Relaxed structures from a DFT study of interstitial H in amorphous InGaZnO4 (cooled at 3 K/ps)

They can include metastable forms and reference structures, such as a clean host or a free molecule. Learned potentials proposed many of the starting structures, and made any amorphous part.

A periodic cell (Ga24HIn24O96Zn24, charge +1), relaxed in r2SCAN:
169
Lattice="12.7998 0 0 0 12.7998 0 0 0 12.7998" pbc="T T T"
In 1.566 2.434 0.124
O 7.007 11.339 0.077
O 1.713 11.728 0.218
O 4.126 6.406 0.286
O 6.431 8.682 0.411
In 3.525 12.709 0.403
O 9.628 10.411 0.648
O 11.6 12.258 0.738
In 9.852 6.43 0.825
O 4.573 3.466 0.866
O 1.876 4.622 0.88
Ga 3.484 8.042 0.938
O 11.352 7.732 0.991
O 1.674 8.038 1.084
O 12.576 1.979 1.188
O 11.791 4.842 1.169
O 4.539 10.873 1.224
O 5.314 0.6 1.33
O 9.071 4.533 1.254
Ga 3.684 4.984 1.371
Ga 0.375 11.551 1.448
O 12.645 9.815 1.51
Zn 9.549 12.234 1.65
O 2.48 1.334 1.706
O 6.474 6.115 1.816
Ga 6.236 11.779 1.767
In 10.772 3.12 1.904
Ga 5.339 2.278 2.063
Ga 0.527 5.094 2.17
O 10.035 1.186 2.343
O 7.086 2.916 2.335
Ga 7.556 4.732 2.284
In 10.57 9.219 2.32
O 8.837 7.89 2.428
Zn 6.801 8.332 2.371
O 4.338 8.175 2.573
O 7.7 12.675 2.582
Ga 0.78 8.587 2.675
H 2.813 12.306 2.905
In 0.894 1.497 3.095
O 0.532 6.654 3.12
O 6.408 10.38 3.07
O 3.478 5.189 3.168
O 0.465 12.127 3.222
O 10.051 11.06 3.261
O 0.655 3.714 3.419
In 4.21 10.089 3.384
In 8.466 1.73 3.641
O 4.691 2.61 3.733
O 3.305 12.011 3.686
O 2.015 9.5 3.824
O 12.014 8.792 3.857
O 10.119 3.271 4.02
O 7.824 5.028 4.084
In 4.66 6.634 4.092
In 8.082 11.289 4.114
Zn 2.627 3.709 4.186
Zn 8.453 7.034 4.235
O 6.473 7.718 4.341
In 11.177 12.492 4.31
O 10.374 6.32 4.391
Ga 12.003 7.04 4.429
Zn 4.028 0.924 4.463
Zn 6.198 3.771 4.458
O 12.27 1.369 4.642
O 2.29 1.787 4.72
Zn 11.993 3.192 4.861
O 9.144 0.15 5.057
In 1.403 11.313 5.08
O 7.234 2.359 5.224
In 9.524 4.711 5.453
O 5.342 5.15 5.486
Zn 1.844 8.323 5.461
O 8.204 9.78 5.455
O 4.651 10.085 5.518
O 5.446 0.024 5.599
O 3.412 7.276 5.719
O 0.389 7.048 5.86
O 12.165 11.541 5.948
In 6.331 8.956 6.034
O 2.148 4.178 6.101
O 11.947 4.513 6.212
O 8.453 6.467 6.327
Ga 5.985 1.615 6.387
Ga 0.803 5.369 6.461
O 2.715 12.376 6.456
Zn 4.063 4.271 6.635
O 1.384 9.82 6.603
Ga 4.399 11.608 6.56
Zn 6.654 5.864 6.731
In 2.257 1.704 6.843
O 4.349 2.382 6.794
Zn 8.706 0.552 6.865
Zn 12.213 9.746 7.016
Ga 8.978 10.005 7.121
O 10.434 8.984 7.353
O 9.5 4.04 7.507
Ga 3.852 7.254 7.483
O 5.685 7.511 7.466
Zn 9.704 7.19 7.611
Zn 12.017 12.679 7.571
O 7.207 1.438 7.716
O 0.47 1.27 7.828
O 8.586 11.629 7.814
O 7.406 9.359 7.937
O 3.823 5.495 8.14
O 10.189 0.974 8.153
Zn 11.542 4.75 8.153
O 0.702 5.561 8.338
O 4.954 11.114 8.275
O 6.416 4.806 8.367
Zn 1.881 9.838 8.54
Ga 9.914 2.666 8.713
Zn 8.236 4.868 8.827
O 3.107 8.277 8.805
O 0.099 9.018 8.84
O 10.95 6.41 8.887
Zn 6.832 11.03 8.939
O 11.424 11.351 8.869
O 2.328 2.773 9.005
Zn 2.215 4.741 9.084
O 8.457 6.795 9.325
In 6.726 7.982 9.344
O 4.629 0.819 9.37
Zn 12.778 7.153 9.39
O 11.446 3.315 9.489
In 6.67 1.856 9.61
Ga 5.041 5.111 9.593
In 9.596 12.222 9.608
In 0.369 2.19 9.7
Ga 4.036 11.901 9.699
O 2.3 11.339 9.757
O 8.505 3.088 9.888
Ga 11.5 9.742 9.866
Ga 3.634 2.135 10.13
O 7.431 12.532 10.078
O 5.076 3.329 10.212
O 5.462 6.758 10.497
O 3.215 5.318 10.647
Ga 9.916 6.855 10.551
In 3.313 7.46 10.723
O 6.556 9.649 10.677
O 9.71 10.289 10.686
O 11.3 8.075 10.848
O 1.163 7.153 11.163
Zn 1.032 11.826 11.167
O 0.226 0.895 11.328
O 0.693 3.692 11.376
O 10.239 0.044 11.503
O 12.4 10.41 11.468
O 4.808 11.787 11.455
O 10.195 5.325 11.596
Ga 6.559 12.673 11.707
O 3.08 1.543 11.761
O 6.72 1.698 11.763
Zn 1.634 5.372 11.849
In 8.768 3.695 11.937
Zn 11.733 4.21 11.938
O 6.972 4.694 11.939
Zn 5.647 3.302 12.13
O 8.614 7.398 12.05
O 3.802 8.94 12.111
In 8.219 9.492 12.125
Ga 10.778 11.154 12.158
Ga 5.316 10.037 12.329
Ga 11.532 1.066 12.504
O 10.509 2.669 12.5
In 0.011 8.45 12.48
In 6.376 6.613 12.559

A periodic cell (Ga24HIn24O96Zn24, charge +1), relaxed in HSE06:
169
Lattice="12.7998 0 0 0 12.7998 0 0 0 12.7998" pbc="T T T"
In 1.547 2.429 0.124
O 6.998 11.344 0.075
O 1.713 11.747 0.236
O 4.135 6.4 0.305
O 6.437 8.685 0.399
In 3.521 12.722 0.424
O 9.622 10.418 0.647
O 11.596 12.269 0.745
In 9.818 6.47 0.818
O 4.594 3.476 0.869
O 1.885 4.618 0.886
Ga 3.484 8.031 0.944
O 11.339 7.738 0.973
O 1.676 8.058 1.081
O 12.56 1.984 1.182
O 9.081 4.562 1.245
O 11.801 4.828 1.187
O 4.538 10.879 1.22
O 5.297 0.601 1.36
Ga 3.687 4.977 1.378
O 12.642 9.816 1.506
Ga 0.366 11.55 1.452
Zn 9.545 12.257 1.649
O 2.457 1.346 1.704
O 6.53 6.148 1.791
Ga 6.231 11.78 1.765
In 10.751 3.134 1.89
Ga 5.322 2.284 2.076
O 9.931 1.257 2.244
Ga 0.537 5.079 2.175
Ga 7.571 4.745 2.28
In 10.577 9.228 2.305
O 7.052 2.949 2.381
O 8.858 7.899 2.433
Zn 6.81 8.312 2.363
O 4.326 8.174 2.583
O 7.686 12.668 2.599
Ga 0.779 8.589 2.67
H 2.774 12.241 2.922
In 0.881 1.484 3.089
O 0.523 6.651 3.098
O 6.407 10.377 3.06
O 3.5 5.191 3.171
O 0.484 12.11 3.23
O 10.059 11.072 3.255
O 0.672 3.702 3.419
In 4.229 10.08 3.386
In 8.462 1.729 3.643
O 4.654 2.6 3.737
O 3.307 11.98 3.681
O 12.005 8.781 3.835
O 2.01 9.49 3.828
O 10.105 3.28 4.013
O 7.832 5.034 4.078
In 4.647 6.638 4.113
In 8.086 11.285 4.098
Zn 2.632 3.686 4.187
Zn 8.459 7.024 4.237
O 6.464 7.71 4.35
Zn 6.198 3.759 4.44
O 10.38 6.32 4.424
Ga 12.007 7.035 4.413
In 11.181 12.445 4.354
Zn 3.998 0.906 4.457
O 12.204 1.365 4.557
O 2.253 1.756 4.736
Zn 11.984 3.192 4.837
O 9.149 0.144 5.052
In 1.412 11.289 5.084
O 7.218 2.337 5.215
In 9.521 4.708 5.448
O 5.342 5.137 5.475
Zn 1.841 8.311 5.462
O 8.177 9.808 5.457
O 4.67 10.084 5.514
O 5.423 0.026 5.601
O 3.427 7.291 5.734
O 0.398 7.025 5.832
In 6.331 8.951 6.03
O 12.19 11.552 5.967
O 2.163 4.185 6.091
O 11.966 4.488 6.213
O 8.455 6.446 6.335
Ga 5.971 1.607 6.385
O 2.714 12.352 6.449
Ga 0.808 5.356 6.452
Zn 4.066 4.264 6.636
O 1.377 9.809 6.604
Ga 4.401 11.6 6.557
Zn 6.643 5.866 6.723
In 2.267 1.673 6.847
O 4.334 2.369 6.795
Zn 8.696 0.542 6.871
Zn 12.208 9.747 7.034
Ga 8.966 10.006 7.115
O 10.422 8.986 7.307
O 9.507 4.028 7.494
Ga 3.865 7.254 7.493
O 5.692 7.52 7.471
Zn 9.711 7.195 7.604
Zn 12.027 12.685 7.603
O 7.187 1.439 7.717
O 8.592 11.621 7.824
O 0.502 1.258 7.851
O 7.403 9.351 7.928
Zn 11.554 4.752 8.146
O 3.837 5.496 8.14
O 10.177 0.969 8.163
O 0.714 5.57 8.326
O 4.95 11.131 8.276
O 6.421 4.822 8.371
Zn 1.883 9.835 8.543
Ga 9.918 2.665 8.709
Zn 8.245 4.87 8.801
O 3.115 8.273 8.811
O 0.095 9.027 8.849
O 10.954 6.41 8.883
Zn 6.83 11.02 8.939
O 11.415 11.343 8.875
O 2.33 2.777 9.036
Zn 2.226 4.744 9.073
O 8.467 6.801 9.327
In 6.741 7.978 9.343
O 4.625 0.824 9.396
Zn 12.781 7.156 9.389
O 11.463 3.301 9.455
In 6.672 1.851 9.612
Ga 5.049 5.118 9.593
In 9.597 12.215 9.614
In 0.379 2.201 9.71
Ga 4.033 11.905 9.703
O 2.302 11.341 9.761
O 8.511 3.091 9.885
Ga 11.512 9.752 9.889
O 7.438 12.526 10.074
Ga 3.64 2.144 10.155
O 5.079 3.34 10.218
O 5.474 6.763 10.495
Ga 9.927 6.865 10.543
O 3.221 5.348 10.638
In 3.314 7.471 10.72
O 6.573 9.64 10.671
O 9.718 10.295 10.7
O 11.308 8.08 10.843
O 1.169 7.161 11.175
Zn 1.039 11.833 11.182
O 0.219 0.906 11.326
O 0.696 3.701 11.387
O 10.25 0.041 11.498
O 12.401 10.411 11.488
O 4.806 11.771 11.452
O 10.213 5.35 11.598
O 6.686 1.673 11.743
Ga 6.545 12.654 11.686
O 3.072 1.545 11.778
In 8.8 3.741 11.911
Zn 1.659 5.372 11.852
Zn 11.747 4.228 11.989
O 6.994 4.699 11.955
O 8.618 7.417 12.042
Zn 5.674 3.302 12.133
O 3.817 8.92 12.117
In 8.218 9.502 12.121
Ga 10.778 11.161 12.167
Ga 5.315 10.036 12.339
Ga 11.524 1.077 12.502
O 10.51 2.687 12.473
In 6.374 6.619 12.549
In 0.01 8.443 12.483

A periodic cell (Ga24HIn24O96Zn24, net moment 1 μB), relaxed in r2SCAN:
169
Lattice="12.7998 0 0 0 12.7998 0 0 0 12.7998" pbc="T T T"
In 1.563 2.474 0.122
O 6.989 11.359 0.086
O 1.666 11.773 0.227
O 4.123 6.451 0.284
O 6.411 8.711 0.409
In 3.473 12.718 0.501
O 9.618 10.41 0.633
O 11.572 12.255 0.723
O 4.587 3.512 0.832
In 9.809 6.438 0.809
O 1.884 4.651 0.864
O 11.33 7.716 0.968
Ga 3.477 8.082 0.953
O 5.398 0.669 1.073
O 1.662 8.023 1.066
O 12.587 1.953 1.174
O 9.059 4.527 1.245
O 11.802 4.821 1.172
O 4.529 10.923 1.246
Ga 3.692 5.018 1.357
O 12.625 9.798 1.482
Ga 0.34 11.54 1.455
Zn 9.55 12.239 1.64
O 2.533 1.45 1.709
O 6.458 6.116 1.807
Ga 6.207 11.814 1.788
In 10.783 3.111 1.898
Ga 5.319 2.272 1.999
Ga 0.539 5.068 2.173
O 10.006 1.204 2.311
O 7.048 2.928 2.347
Ga 7.542 4.737 2.274
In 10.543 9.214 2.298
O 8.808 7.891 2.407
Zn 6.764 8.391 2.381
O 4.342 8.232 2.584
O 7.7 12.688 2.568
Ga 0.753 8.561 2.656
In 0.946 1.422 3.098
O 0.515 6.629 3.115
O 6.415 10.376 3.07
O 3.499 5.186 3.159
O 10.034 11.06 3.249
O 0.35 12.11 3.213
H 5.237 0.035 3.353
O 0.699 3.674 3.402
In 4.149 10.16 3.416
In 8.46 1.734 3.635
O 4.64 2.566 3.679
O 11.971 8.77 3.825
O 1.968 9.42 3.811
O 3.115 11.907 3.785
O 10.124 3.262 4.017
O 7.817 5.018 4.075
In 4.646 6.659 4.09
In 8.075 11.297 4.108
Zn 3.988 0.765 4.211
Zn 2.664 3.652 4.163
Zn 8.429 7.025 4.212
O 6.473 7.719 4.348
In 11.191 12.474 4.313
Zn 6.165 3.747 4.424
O 10.351 6.312 4.358
Ga 11.981 7.027 4.412
O 12.286 1.367 4.622
O 2.352 1.714 4.732
Zn 12.02 3.184 4.845
O 9.149 0.155 5.052
In 1.462 11.329 5.057
O 7.191 2.336 5.194
In 9.522 4.711 5.435
Zn 1.824 8.308 5.447
O 5.34 5.141 5.456
O 8.213 9.804 5.469
O 4.641 10.054 5.569
O 5.435 -0.001 5.684
O 3.384 7.245 5.725
O 0.355 7.05 5.851
In 6.342 8.972 6.037
O 12.189 11.546 5.952
O 2.151 4.187 6.051
O 11.95 4.518 6.182
O 8.45 6.475 6.315
Ga 5.946 1.611 6.383
Ga 0.812 5.371 6.428
Zn 4.044 4.297 6.619
O 1.389 9.816 6.582
Ga 4.376 11.591 6.598
O 2.686 12.335 6.633
Zn 6.644 5.869 6.706
O 4.353 2.424 6.84
Zn 8.684 0.565 6.855
In 2.317 1.646 6.859
Zn 12.222 9.755 6.987
Ga 8.97 10.036 7.142
O 10.43 9.013 7.37
O 9.5 4.058 7.485
Ga 3.845 7.278 7.482
O 5.681 7.517 7.457
Zn 9.694 7.211 7.6
Zn 12.038 12.689 7.57
O 7.208 1.492 7.697
O 0.47 1.302 7.805
O 8.55 11.656 7.834
O 7.407 9.37 7.948
O 10.177 0.99 8.139
Zn 11.547 4.769 8.123
O 3.815 5.513 8.134
O 0.706 5.575 8.309
O 4.946 11.101 8.324
O 6.413 4.841 8.362
Zn 1.883 9.879 8.513
Ga 9.915 2.684 8.688
Zn 8.233 4.88 8.816
O 3.097 8.296 8.805
O 0.094 9.046 8.823
O 10.951 6.423 8.869
O 11.403 11.386 8.871
O 2.326 2.791 9.015
Zn 6.811 11.039 8.991
Zn 2.21 4.756 9.078
O 8.458 6.808 9.312
In 6.72 7.988 9.337
O 4.626 0.837 9.389
Zn 12.777 7.177 9.357
O 11.447 3.338 9.462
In 6.668 1.858 9.597
Ga 5.032 5.131 9.582
In 9.57 12.258 9.612
In 0.366 2.208 9.682
Ga 4.029 11.915 9.725
Ga 11.486 9.765 9.841
O 2.292 11.343 9.775
O 8.513 3.115 9.863
Ga 3.625 2.151 10.148
O 7.396 12.562 10.126
O 5.069 3.35 10.206
O 5.447 6.78 10.492
Ga 9.91 6.865 10.54
O 3.204 5.348 10.644
In 3.308 7.494 10.731
O 6.545 9.658 10.672
O 9.69 10.309 10.671
O 11.283 8.095 10.826
O 1.148 7.176 11.14
Zn 1.019 11.846 11.164
O 0.195 0.9 11.292
O 0.678 3.717 11.369
O 10.216 0.06 11.504
O 12.385 10.421 11.452
O 4.795 11.817 11.474
O 10.178 5.337 11.592
O 6.808 1.792 11.749
O 3.047 1.543 11.761
Zn 1.619 5.4 11.837
Ga 6.517 12.761 11.784
In 8.749 3.671 11.925
Zn 11.718 4.227 11.936
O 6.99 4.745 11.911
O 8.595 7.424 12.035
Zn 5.667 3.356 12.105
O 3.79 8.982 12.122
In 8.195 9.522 12.117
Ga 10.76 11.162 12.138
Ga 5.307 10.088 12.334
Ga 11.531 1.07 12.494
O 10.511 2.677 12.486
In 12.788 8.456 12.462
In 6.372 6.647 12.558

A periodic cell (Ga24HIn24O96Zn24, net moment 1 μB), relaxed in HSE06:
169
Lattice="12.7998 0 0 0 12.7998 0 0 0 12.7998" pbc="T T T"
In 1.561 2.461 0.136
O 7.011 11.35 0.059
O 1.68 11.797 0.229
O 4.122 6.383 0.325
O 6.431 8.692 0.386
In 3.497 12.694 0.489
O 9.626 10.429 0.624
O 11.593 12.288 0.718
In 9.816 6.5 0.764
O 4.627 3.469 0.879
O 1.88 4.615 0.893
O 11.349 7.751 0.947
Ga 3.472 8.022 0.948
O 12.568 2.004 1.147
O 11.785 4.864 1.111
O 1.66 8.034 1.066
O 9.083 4.603 1.215
O 4.544 10.874 1.211
O 5.32 0.584 1.313
Ga 3.691 4.952 1.395
O 12.647 9.83 1.48
Ga 0.355 11.57 1.46
Zn 9.57 12.282 1.632
Ga 6.251 11.764 1.75
O 2.459 1.369 1.811
O 6.502 6.149 1.791
In 10.725 3.187 1.85
Ga 5.472 2.271 2.012
Ga 0.486 5.122 2.127
O 9.935 1.298 2.184
O 7.154 2.962 2.331
Ga 7.59 4.781 2.27
In 10.563 9.235 2.269
O 8.844 7.912 2.398
Zn 6.784 8.333 2.355
O 4.324 8.19 2.584
Ga 0.759 8.591 2.645
O 7.689 12.677 2.6
In 0.707 1.507 3.065
O 0.509 6.658 3.104
O 6.406 10.392 3.071
O 3.496 5.14 3.193
O 10.065 11.077 3.227
O 0.402 12.137 3.231
O 0.533 3.747 3.384
In 4.177 10.123 3.372
Zn 3.505 0.998 3.626
In 8.515 1.729 3.639
O 4.804 2.404 3.693
O 11.977 8.795 3.805
O 1.99 9.462 3.789
O 3.364 11.931 3.903
O 10.077 3.317 3.989
O 7.811 5.047 4.073
In 4.648 6.637 4.097
In 8.114 11.269 4.082
Zn 2.405 3.821 4.207
Zn 8.451 7.052 4.215
O 6.469 7.708 4.332
Zn 6.192 3.74 4.407
O 10.359 6.34 4.411
Ga 11.983 7.061 4.406
In 11.205 12.379 4.394
O 12.099 1.381 4.582
O 2.125 1.875 4.685
H 5.32 12.618 4.846
Zn 11.92 3.211 4.868
O 9.159 0.128 5.047
In 1.542 11.333 5.01
O 7.229 2.323 5.192
In 9.49 4.735 5.443
O 5.343 5.114 5.449
Zn 1.856 8.323 5.43
O 8.218 9.786 5.443
O 4.668 10.016 5.557
O 3.403 7.245 5.715
O 0.357 7.092 5.842
O 5.655 12.64 5.753
In 6.364 8.936 6.022
O 12.261 11.535 5.972
O 2.125 4.273 6.098
O 11.941 4.537 6.215
Ga 5.939 1.651 6.327
O 8.434 6.471 6.323
Ga 0.767 5.427 6.479
Zn 4.035 4.277 6.602
O 1.457 9.839 6.562
Ga 4.326 11.491 6.604
O 2.727 12.363 6.58
Zn 6.629 5.855 6.712
In 2.299 1.639 6.79
O 4.322 2.373 6.754
Zn 8.663 0.554 6.858
Zn 12.266 9.729 6.963
Ga 8.979 10.021 7.112
O 10.447 9.015 7.312
O 9.488 4.044 7.484
Ga 3.859 7.258 7.471
O 5.688 7.51 7.458
Zn 9.697 7.226 7.58
Zn 12.069 12.683 7.59
O 7.124 1.428 7.684
O 0.498 1.304 7.797
O 8.579 11.632 7.818
O 7.416 9.35 7.92
O 10.15 0.99 8.139
Zn 11.527 4.769 8.149
O 3.824 5.498 8.125
O 0.698 5.598 8.347
O 4.94 11.111 8.314
O 6.405 4.811 8.359
Zn 1.893 9.862 8.513
Ga 9.903 2.678 8.696
Zn 8.227 4.881 8.802
O 3.111 8.286 8.784
O 0.099 9.058 8.804
O 10.942 6.44 8.853
Zn 6.828 11.019 8.942
O 11.421 11.402 8.891
O 2.333 2.785 9.043
Zn 2.215 4.746 9.067
O 8.453 6.809 9.301
In 6.727 7.983 9.332
O 4.602 0.831 9.419
Zn 12.769 7.191 9.381
O 11.448 3.316 9.454
In 6.647 1.851 9.591
Ga 5.031 5.124 9.58
In 9.586 12.247 9.599
In 0.377 2.212 9.674
Ga 4.019 11.909 9.721
Ga 11.508 9.781 9.845
O 2.29 11.341 9.77
O 8.488 3.093 9.865
O 7.419 12.542 10.069
Ga 3.616 2.146 10.185
O 5.057 3.346 10.21
O 5.457 6.771 10.484
Ga 9.917 6.892 10.509
O 3.212 5.363 10.63
In 3.299 7.489 10.694
O 6.558 9.649 10.658
O 9.71 10.315 10.671
O 11.308 8.104 10.802
O 1.162 7.179 11.156
Zn 1.018 11.857 11.166
O 0.199 0.918 11.287
O 0.705 3.714 11.371
O 10.223 0.059 11.492
O 10.193 5.363 11.548
O 12.394 10.425 11.461
O 4.797 11.772 11.461
O 6.683 1.693 11.736
Ga 6.526 12.673 11.689
O 3.074 1.554 11.831
Zn 1.656 5.389 11.847
In 8.783 3.748 11.888
Zn 11.734 4.24 11.901
O 6.985 4.725 11.933
O 8.624 7.447 12.005
Zn 5.666 3.329 12.106
O 3.807 8.912 12.119
In 8.212 9.524 12.097
Ga 10.772 11.175 12.139
Ga 5.303 10.037 12.323
O 10.511 2.709 12.44
Ga 11.511 1.093 12.467
In 6.344 6.628 12.546
In 0.011 8.468 12.454

A periodic cell (Ga24HIn24O96Zn24, charge -1), relaxed in r2SCAN:
169
Lattice="12.7998 0 0 0 12.7998 0 0 0 12.7998" pbc="T T T"
In 1.592 2.504 0.148
O 6.933 11.355 0.141
O 1.645 11.774 0.211
O 4.117 6.475 0.274
O 6.403 8.706 0.431
In 3.465 12.711 0.445
O 9.621 10.39 0.627
O 11.562 12.24 0.71
O 5.438 0.728 0.819
O 4.586 3.514 0.808
In 9.785 6.415 0.793
O 1.911 4.653 0.86
O 11.316 7.687 0.961
Ga 3.477 8.104 0.963
O 1.658 8.013 1.06
O 12.623 1.922 1.162
O 9.063 4.499 1.246
O 11.821 4.788 1.175
O 4.489 10.947 1.275
Ga 3.735 5.035 1.36
Ga 0.33 11.528 1.446
O 12.615 9.782 1.472
Zn 9.565 12.221 1.638
O 2.586 1.437 1.697
O 6.394 6.016 1.799
In 10.816 3.078 1.913
Ga 6.122 11.915 1.905
Ga 5.311 2.229 1.957
Ga 0.563 5.047 2.171
O 7.079 2.847 2.274
Ga 7.525 4.671 2.251
In 10.532 9.191 2.29
O 10.108 1.152 2.407
O 8.782 7.876 2.393
Zn 6.757 8.471 2.405
O 7.774 12.678 2.517
O 4.346 8.258 2.593
Ga 0.743 8.54 2.651
H 5.292 0.025 3.112
In 1.015 1.388 3.121
O 3.473 5.233 3.149
O 0.504 6.607 3.108
O 6.422 10.372 3.097
O 0.33 12.113 3.189
O 10.052 11.036 3.252
O 0.727 3.645 3.385
In 4.115 10.189 3.436
In 8.454 1.71 3.622
O 4.655 2.63 3.625
O 11.951 8.742 3.81
O 1.944 9.382 3.809
O 3.068 11.885 3.887
O 10.14 3.243 4.025
Zn 2.731 3.629 4.142
O 7.804 4.978 4.052
In 4.643 6.674 4.092
In 8.094 11.284 4.086
Zn 4.092 0.718 4.223
Zn 8.405 6.988 4.185
O 10.336 6.288 4.334
In 11.188 12.519 4.27
Zn 6.136 3.744 4.412
Ga 11.968 7.002 4.4
O 6.478 7.719 4.352
O 12.35 1.357 4.661
O 2.405 1.718 4.73
Zn 12.052 3.173 4.836
O 9.141 0.144 5.058
In 1.441 11.329 5.083
O 7.182 2.335 5.181
In 9.513 4.692 5.421
Zn 1.806 8.302 5.447
O 5.341 5.156 5.459
O 8.214 9.83 5.498
O 4.636 10.054 5.597
O 5.426 0.008 5.706
O 3.378 7.252 5.736
O 0.337 7.045 5.842
O 12.169 11.554 5.938
O 2.167 4.203 6.026
In 6.346 8.986 6.04
O 11.965 4.515 6.166
O 8.451 6.466 6.3
Ga 5.949 1.62 6.394
Ga 0.825 5.372 6.412
Zn 4.045 4.309 6.619
O 1.365 9.807 6.59
Ga 4.368 11.597 6.619
Zn 6.644 5.877 6.71
O 2.675 12.324 6.712
In 2.327 1.635 6.841
Zn 8.675 0.557 6.857
O 4.362 2.44 6.855
Zn 12.199 9.777 6.997
Ga 8.951 10.057 7.179
O 10.411 9.026 7.409
O 9.507 4.062 7.468
Ga 3.848 7.29 7.49
O 5.684 7.525 7.46
Zn 9.682 7.213 7.597
Zn 12.031 12.702 7.56
O 7.216 1.506 7.704
O 0.476 1.307 7.8
O 8.514 11.673 7.881
O 7.394 9.381 7.967
O 10.178 0.988 8.131
Zn 11.556 4.775 8.102
O 3.823 5.522 8.139
O 0.713 5.588 8.294
O 4.951 11.11 8.348
O 6.418 4.853 8.366
Zn 1.878 9.884 8.514
Ga 9.932 2.689 8.667
Zn 8.239 4.874 8.825
O 3.093 8.299 8.817
O 0.084 9.05 8.826
O 10.947 6.419 8.861
O 11.384 11.389 8.86
O 2.332 2.812 9.004
Zn 2.213 4.775 9.074
Zn 6.796 11.05 9.068
O 8.458 6.81 9.305
In 6.721 7.993 9.348
O 4.637 0.85 9.407
O 11.465 3.342 9.439
Zn 12.771 7.179 9.352
In 6.689 1.84 9.617
Ga 5.039 5.138 9.588
In 9.556 12.274 9.63
In 0.382 2.213 9.678
Ga 4.027 11.925 9.741
O 8.54 3.122 9.839
Ga 11.462 9.761 9.829
O 2.291 11.34 9.779
Ga 3.628 2.171 10.139
O 5.082 3.354 10.218
O 7.361 12.59 10.217
O 5.443 6.79 10.494
Ga 9.9 6.852 10.544
O 3.204 5.354 10.645
O 6.547 9.662 10.685
O 9.677 10.311 10.665
In 3.317 7.507 10.753
O 11.272 8.086 10.82
O 1.145 7.176 11.137
Zn 1.002 11.839 11.146
O 0.159 0.869 11.242
O 0.67 3.714 11.378
O 12.37 10.41 11.441
O 10.197 0.058 11.517
O 4.77 11.834 11.488
O 10.16 5.317 11.593
O 2.996 1.546 11.724
O 6.964 1.903 11.765
Zn 1.619 5.399 11.835
Ga 6.498 0.059 11.928
In 8.718 3.594 11.934
Zn 11.704 4.216 11.945
O 7.017 4.788 11.88
O 8.59 7.437 12.033
Zn 5.704 3.399 12.108
O 3.799 9.006 12.138
In 8.169 9.54 12.134
Ga 10.751 11.151 12.129
Ga 5.31 10.139 12.391
Ga 11.551 1.056 12.486
O 10.514 2.652 12.51
In 12.774 8.445 12.458
In 6.372 6.657 12.577
